Relaxed point defects in VMg2S3 (P-3m1)

Each is one defect in a periodic cell, named by the atoms that it adds and removes. Nearby atoms may have rearranged, and its site needn't be the most stable one. Unless it was free, the lattice is the bulk crystal's, which may come from another functional.

One V vacancy (Mg42S63V20, net moment 22.2 μB), relaxed in r2SCAN+rVV10:
125
Lattice="-9.1624 3.1739 0 -7.3299 -6.3479 0 -1.8325 -3.1739 26.2804" pbc="T T T"
V -12.887 -3.17 0.007
V -10.961 0.051 0.003
V -7.356 0.054 0.003
S -5.496 -1.06 1.338
S -11.005 -4.23 1.357
S -7.334 -4.198 1.405
S -9.154 -1.074 1.359
S -1.868 -1.076 1.411
S -12.818 -1.046 1.362
S -7.29 2.095 1.432
V -14.666 -2.11 2.648
V -9.165 1.058 2.649
V -9.159 -5.295 2.655
V -10.992 -2.115 2.675
V -7.315 -2.121 2.678
V -3.671 -2.106 2.686
V -5.49 1.04 2.674
S -7.329 -6.349 4.134
S -12.82 -3.174 4.135
S -9.165 -3.171 4.138
S -10.995 -0.006 4.139
S -7.328 0.004 4.149
S -5.502 -3.18 4.152
S -3.658 -0.004 4.153
Mg -14.659 -4.23 5.639
Mg -10.995 -4.228 5.646
Mg -7.332 -4.236 5.643
Mg -12.824 -1.061 5.647
Mg -9.16 -1.06 5.646
Mg -1.826 -1.06 5.644
Mg -5.499 -1.059 5.651
S -12.826 -5.289 7.143
S -9.161 -5.29 7.142
S -14.658 -2.118 7.141
S -10.993 -2.116 7.145
S -7.33 -2.118 7.144
S -3.663 -2.118 7.142
S -9.162 1.057 7.141
Mg -7.329 -6.349 8.642
Mg -12.827 -3.175 8.643
Mg -9.161 -3.175 8.644
Mg -5.496 -3.176 8.642
Mg -10.994 0 8.643
Mg -7.329 0 8.642
Mg -3.664 -0.001 8.641
S -14.66 -4.233 10.142
S -10.994 -4.233 10.142
S -7.329 -4.233 10.141
S -12.827 -1.059 10.142
S -9.162 -1.058 10.142
S -5.497 -1.059 10.141
S -1.832 -1.058 10.141
Mg -12.827 -5.29 11.641
Mg -9.162 -5.29 11.641
Mg -5.497 -5.29 11.641
Mg -10.995 -2.116 11.641
Mg -7.329 -2.116 11.641
Mg -3.665 -2.116 11.641
Mg -9.162 1.058 11.641
S -10.995 -6.348 13.14
S -7.33 -6.348 13.14
S -12.827 -3.174 13.14
S -9.162 -3.174 13.14
S -5.497 -3.174 13.14
S -10.995 0 13.14
S -7.33 0 13.14
Mg -9.163 -7.406 14.639
Mg -14.66 -4.232 14.64
Mg -10.995 -4.232 14.64
Mg -7.33 -4.232 14.639
Mg -12.828 -1.058 14.639
Mg -9.163 -1.058 14.64
Mg -5.498 -1.057 14.64
S -16.493 -5.29 16.139
S -12.828 -5.289 16.14
S -9.163 -5.29 16.138
S -5.498 -5.289 16.139
S -10.996 -2.115 16.139
S -7.331 -2.115 16.139
S -3.665 -2.115 16.139
Mg -14.66 -6.347 17.639
Mg -10.995 -6.348 17.638
Mg -7.331 -6.348 17.638
Mg -12.828 -3.172 17.639
Mg -9.163 -3.173 17.637
Mg -5.498 -3.173 17.638
Mg -10.996 0.001 17.639
S -9.163 -7.405 19.139
S -14.661 -4.23 19.138
S -10.995 -4.23 19.136
S -7.331 -4.232 19.136
S -3.666 -4.229 19.14
S -9.164 -1.058 19.139
S -5.498 -1.059 19.137
Mg -16.498 -5.288 20.637
Mg -12.826 -5.289 20.63
Mg -9.165 -5.288 20.635
Mg -5.501 -5.287 20.634
Mg -10.992 -2.112 20.637
Mg -7.33 -2.12 20.635
Mg -3.666 -2.118 20.642
S -10.997 -6.352 22.132
S -14.667 -6.344 22.127
S -7.329 -6.342 22.142
S -12.822 -3.168 22.128
S -9.16 -3.177 22.142
S -5.504 -3.174 22.146
S -10.995 0.001 22.146
V -12.835 -7.388 23.606
V -9.16 -7.406 23.631
V -14.653 -4.242 23.594
V -11.01 -4.227 23.603
V -7.333 -4.233 23.605
V -3.659 -4.238 23.633
V -9.165 -1.053 23.625
S -11.034 -8.442 24.848
S -16.457 -5.271 24.869
S -12.829 -5.288 24.943
S -9.171 -5.274 24.922
S -5.507 -5.302 24.919
S -10.99 -2.15 24.875
S -7.32 -2.118 24.923
V -10.969 -6.402 26.277
V -7.364 -6.399 26.278
V -5.438 -3.178 26.273
